Relaxed structures from a DFT study of these cases:
- Sn in place of one Co atom 0.2 Å below the Al/Co-terminated CoAl(110) surface
- Sn in place of one Co atom 2.1 Å below the Al/Co-terminated CoAl(110) surface
- Sn in place of one Co atom 4.1 Å below the Al/Co-terminated CoAl(110) surface

They can include metastable forms, forms that only their symmetry keeps from distorting, and reference structures, such as a clean host or a free molecule. Many lattices were held, and may come from another functional. Learned potentials proposed many of the starting structures, and made any amorphous part.

A slab (36 Al, 35 Co and 1 Sn atoms), relaxed in rev-vdW-DF2 with the first 24 atoms held:
72
Lattice="8.509 0 0 -2.8363 8.0223 0 0 0 23.5" pbc="T T F"
Al 0 0 5.5
Co 6.145 0.669 5.5
Al 3.782 1.337 5.5
Co 1.418 2.006 5.5
Al -0.945 2.674 5.5
Co 5.2 3.343 5.5
Al 2.836 4.011 5.5
Co 0.473 4.68 5.5
Al -1.891 5.348 5.5
Co 4.255 6.017 5.5
Al 1.891 6.685 5.5
Co -0.473 7.354 5.5
Co 4.255 0 7.506
Al 1.891 0.669 7.506
Co -0.473 1.337 7.506
Al 5.673 2.006 7.506
Co 3.309 2.674 7.506
Al 0.945 3.343 7.506
Co -1.418 4.011 7.506
Al 4.727 4.68 7.506
Co 2.364 5.348 7.506
Al 0 6.017 7.506
Co -2.364 6.685 7.506
Al 3.782 7.354 7.506
Al 0 0 9.512
Co 6.146 0.668 9.513
Al 3.78 1.337 9.499
Co 1.413 2.003 9.509
Al -0.946 2.674 9.513
Co 5.202 3.343 9.515
Al 2.836 4.011 9.498
Co 0.471 4.679 9.515
Al -1.891 5.348 9.513
Co 4.26 6.019 9.509
Al 1.893 6.686 9.499
Co -0.474 7.354 9.513
Co 4.254 0 11.499
Al 1.879 0.665 11.527
Co -0.472 1.336 11.529
Al 5.674 2.007 11.52
Co 3.297 2.67 11.491
Al 0.942 3.342 11.519
Co -1.418 4.011 11.536
Al 4.731 4.681 11.519
Co 2.375 5.353 11.491
Al -0.001 6.015 11.52
Co -2.364 6.686 11.528
Al 3.793 7.357 11.527
Co 6.161 0.69 13.513
Al 3.764 1.321 13.497
Co 1.398 2.01 13.518
Co 5.195 3.337 13.501
Al 2.836 4.011 13.502
Co 0.478 4.685 13.501
Co 4.275 6.012 13.518
Al 1.908 6.701 13.496
Co -0.488 7.332 13.513
Al 0 0 13.594
Al -0.95 2.697 13.568
Al 6.623 5.325 13.568
Co 4.254 -0.001 15.421
Co 3.328 2.634 15.411
Co 2.344 5.388 15.411
Co -0.495 1.427 15.522
Co 6.167 6.595 15.522
Al 5.603 1.935 15.595
Al 1.073 3.352 15.596
Al 4.6 4.67 15.596
Al 0.068 6.086 15.595
Al 1.882 0.656 15.658
Al 3.79 7.365 15.658
Sn -1.418 4.009 16.767

A slab (36 Al, 35 Co and 1 Sn atoms), relaxed in rev-vdW-DF2 with the first 24 atoms held:
72
Lattice="8.509 0 0 -2.8363 8.0223 0 0 0 23.5" pbc="T T F"
Al 0 0 5.5
Co 6.145 0.669 5.5
Al 3.782 1.337 5.5
Co 1.418 2.006 5.5
Al -0.945 2.674 5.5
Co 5.2 3.343 5.5
Al 2.836 4.011 5.5
Co 0.473 4.68 5.5
Al -1.891 5.348 5.5
Co 4.255 6.017 5.5
Al 1.891 6.685 5.5
Co -0.473 7.354 5.5
Co 4.255 0 7.506
Al 1.891 0.669 7.506
Co -0.473 1.337 7.506
Al 5.673 2.006 7.506
Co 3.309 2.674 7.506
Al 0.945 3.343 7.506
Co -1.418 4.011 7.506
Al 4.727 4.68 7.506
Co 2.364 5.348 7.506
Al 0 6.017 7.506
Co -2.364 6.685 7.506
Al 3.782 7.354 7.506
Al 0 0 9.513
Co 6.147 0.67 9.512
Al 3.78 1.337 9.501
Co 1.413 2.004 9.509
Al -0.946 2.677 9.514
Co 5.202 3.343 9.511
Al 2.836 4.011 9.5
Co 0.471 4.68 9.511
Al -1.89 5.346 9.514
Co 4.26 6.018 9.509
Al 1.893 6.686 9.501
Co -0.474 7.352 9.512
Co 4.255 0 11.499
Al 1.886 0.666 11.519
Co -0.475 1.346 11.527
Al 5.673 2.011 11.52
Co 3.298 2.671 11.492
Al 0.941 3.348 11.518
Co -1.418 4.011 11.548
Al 4.732 4.675 11.518
Co 2.375 5.352 11.492
Al 0.001 6.012 11.52
Co -2.361 6.677 11.527
Al 3.787 7.357 11.519
Al 0 0 13.528
Co 6.161 0.688 13.5
Al 3.779 1.334 13.507
Co 1.401 2.014 13.501
Co 5.194 3.341 13.502
Al 2.837 4.012 13.511
Co 0.48 4.682 13.502
Co 4.273 6.009 13.502
Al 1.895 6.689 13.507
Co -0.487 7.335 13.5
Al -0.957 2.714 13.622
Al 6.63 5.309 13.622
Co 4.255 0 15.423
Co 3.378 2.698 15.426
Co 2.296 5.326 15.426
Co -0.453 1.286 15.497
Co -2.382 6.737 15.497
Al 1.955 0.704 15.56
Al 5.704 1.991 15.618
Al 0.955 3.309 15.616
Al 4.718 4.715 15.617
Al -0.03 6.032 15.618
Al 3.718 7.32 15.561
Sn 0 0 17.671

A slab (36 Al, 35 Co and 1 Sn atoms), relaxed in rev-vdW-DF2 with the first 24 atoms held:
72
Lattice="8.509 0 0 -2.8363 8.0223 0 0 0 23.5" pbc="T T F"
Al 0 0 5.5
Co 6.145 0.669 5.5
Al 3.782 1.337 5.5
Co 1.418 2.006 5.5
Al -0.945 2.674 5.5
Co 5.2 3.343 5.5
Al 2.836 4.011 5.5
Co 0.473 4.68 5.5
Al -1.891 5.348 5.5
Co 4.255 6.017 5.5
Al 1.891 6.685 5.5
Co -0.473 7.354 5.5
Co 4.255 0 7.506
Al 1.891 0.669 7.506
Co -0.473 1.337 7.506
Al 5.673 2.006 7.506
Co 3.309 2.674 7.506
Al 0.945 3.343 7.506
Co -1.418 4.011 7.506
Al 4.727 4.68 7.506
Co 2.364 5.348 7.506
Al 0 6.017 7.506
Co -2.364 6.685 7.506
Al 3.782 7.354 7.506
Al 0.006 0 9.508
Co 6.14 0.683 9.501
Al 3.782 1.337 9.509
Co 1.418 2.006 9.518
Al -0.945 2.674 9.509
Co 5.205 3.328 9.501
Al 2.831 4.012 9.508
Co 0.463 4.677 9.51
Al -1.888 5.352 9.508
Co 4.255 6.017 9.525
Al 1.888 6.682 9.508
Co -0.463 7.357 9.51
Co 4.254 0.003 11.528
Al 1.897 0.673 11.519
Co 8.031 1.338 11.524
Co 3.315 2.674 11.524
Al 0.94 3.338 11.519
Co -1.417 4.008 11.528
Al 4.745 4.636 11.457
Co 2.372 5.35 11.543
Al 0 6.017 11.518
Co 6.137 6.684 11.543
Al 3.764 7.398 11.457
Al 5.673 2.006 11.561
Co 6.161 0.608 13.532
Co 1.418 2.006 13.522
Co 5.185 3.404 13.532
Co 0.513 4.651 13.523
Co -0.513 7.383 13.523
Al 0.082 0.131 13.558
Al 3.802 1.347 13.577
Al 7.544 2.665 13.576
Al 2.754 3.88 13.558
Al -1.716 5.315 13.56
Al 1.715 6.719 13.561
Sn 4.254 6.017 13.86
Co 8.024 1.318 15.51
Co 3.322 2.694 15.511
Co 7.079 4.019 15.503
Co 2.405 5.359 15.514
Co 6.105 6.676 15.513
Co 1.431 8.016 15.504
Al 1.905 0.677 15.694
Al 5.673 2.007 15.687
Al 0.932 3.336 15.694
Al 0 6.017 15.691
Al 4.773 4.565 16.205
Al 3.737 7.47 16.205

A slab (36 Al, 35 Co and 1 Sn atoms), relaxed in rev-vdW-DF2 with the first 24 atoms held:
72
Lattice="8.509 0 0 -2.8363 8.0223 0 0 0 23.5" pbc="T T F"
Al 0 0 5.5
Co 6.145 0.669 5.5
Al 3.782 1.337 5.5
Co 1.418 2.006 5.5
Al -0.945 2.674 5.5
Co 5.2 3.343 5.5
Al 2.836 4.011 5.5
Co 0.473 4.68 5.5
Al -1.891 5.348 5.5
Co 4.255 6.017 5.5
Al 1.891 6.685 5.5
Co -0.473 7.354 5.5
Co 4.255 0 7.506
Al 1.891 0.669 7.506
Co -0.473 1.337 7.506
Al 5.673 2.006 7.506
Co 3.309 2.674 7.506
Al 0.945 3.343 7.506
Co -1.418 4.011 7.506
Al 4.727 4.68 7.506
Co 2.364 5.348 7.506
Al 0 6.017 7.506
Co -2.364 6.685 7.506
Al 3.782 7.354 7.506
Al 0.003 0.001 9.5
Co 6.148 0.662 9.519
Al 3.787 1.339 9.514
Co 1.419 2.006 9.515
Al 7.558 2.671 9.51
Co 5.197 3.346 9.52
Al 2.835 4.01 9.502
Co 0.46 4.673 9.498
Al -1.89 5.349 9.498
Co 4.255 6.018 9.525
Al 1.89 6.686 9.501
Co -0.459 7.361 9.503
Al 1.905 0.674 11.523
Co 8.033 1.318 11.519
Al 5.674 1.995 11.52
Co 3.315 2.694 11.525
Al 0.936 3.345 11.515
Co 7.071 4.019 11.515
Co 2.342 5.342 11.481
Al 0.004 6.014 11.513
Co -2.335 6.698 11.481
Co 1.434 8.01 11.53
Al 4.713 4.721 11.556
Al 3.793 7.316 11.564
Co 6.126 0.672 13.518
Al 3.778 1.334 13.532
Co 1.429 2.02 13.497
Al -0.931 2.683 13.505
Co 5.193 3.327 13.489
Al 2.857 4.076 13.522
Co 0.483 4.69 13.502
Al 6.57 5.371 13.508
Al 1.947 6.657 13.544
Co -0.459 7.346 13.507
Al 5.642 7.964 13.515
Co 8.04 1.322 15.402
Co -1.419 4.049 15.406
Co 4.236 0.005 15.518
Al 1.842 0.671 15.514
Al 5.734 2.072 15.545
Co 3.311 2.719 15.478
Co 2.319 5.307 15.51
Co -2.317 6.682 15.472
Al 0.909 3.316 15.642
Al 4.747 4.674 15.602
Al -0.006 6.011 15.622
Sn 3.797 7.338 16.055
Al 3.739 1.415 17.326

A slab (36 Al, 35 Co and 1 Sn atoms), relaxed in rev-vdW-DF2 with the first 24 atoms held:
72
Lattice="8.509 0 0 -2.8363 8.0223 0 0 0 23.5" pbc="T T F"
Al 0 0 5.5
Co 6.145 0.669 5.5
Al 3.782 1.337 5.5
Co 1.418 2.006 5.5
Al -0.945 2.674 5.5
Co 5.2 3.343 5.5
Al 2.836 4.011 5.5
Co 0.473 4.68 5.5
Al -1.891 5.348 5.5
Co 4.255 6.017 5.5
Al 1.891 6.685 5.5
Co -0.473 7.354 5.5
Co 4.255 0 7.506
Al 1.891 0.669 7.506
Co -0.473 1.337 7.506
Al 5.673 2.006 7.506
Co 3.309 2.674 7.506
Al 0.945 3.343 7.506
Co -1.418 4.011 7.506
Al 4.727 4.68 7.506
Co 2.364 5.348 7.506
Al 0 6.017 7.506
Co -2.364 6.685 7.506
Al 3.782 7.354 7.506
Al 3.753 1.412 9.409
Al 1.919 6.611 9.409
Al 0 0 9.51
Co 1.41 2.011 9.539
Al 7.561 2.673 9.512
Co 5.196 3.351 9.536
Co 0.476 4.671 9.536
Al -1.889 5.349 9.512
Co 4.263 6.011 9.539
Co 6.127 0.662 9.561
Al 2.836 4.011 9.553
Co -0.454 7.36 9.561
Sn 4.254 0 11.638
Al 1.713 0.721 11.572
Co 7.985 1.36 11.555
Al 5.743 2.15 11.574
Co 3.318 2.627 11.578
Al 0.959 3.347 11.579
Co -1.418 4.011 11.554
Al 4.713 4.675 11.579
Co 2.354 5.395 11.578
Al -0.071 5.872 11.573
Co -2.313 6.662 11.554
Al 3.96 7.301 11.573
Co 6.113 0.655 13.546
Co -0.441 7.367 13.545
Al -0.001 0 13.615
Co 1.405 2.012 13.585
Al 7.556 2.668 13.615
Co 5.198 3.357 13.587
Al 2.836 4.011 13.633
Co 0.474 4.665 13.587
Al -1.884 5.355 13.615
Co 4.266 6.009 13.585
Al 3.742 1.447 13.824
Al 1.93 6.574 13.825
Co 8.033 1.326 15.529
Co 7.09 4.011 15.519
Co -2.362 6.696 15.529
Co 4.254 0 15.603
Co 3.279 2.749 15.648
Co 2.392 5.272 15.648
Al 1.885 0.675 15.767
Al 5.677 2.014 15.767
Al 0.908 3.328 15.769
Al 4.763 4.693 15.769
Al -0.006 6.008 15.767
Al 3.786 7.347 15.768
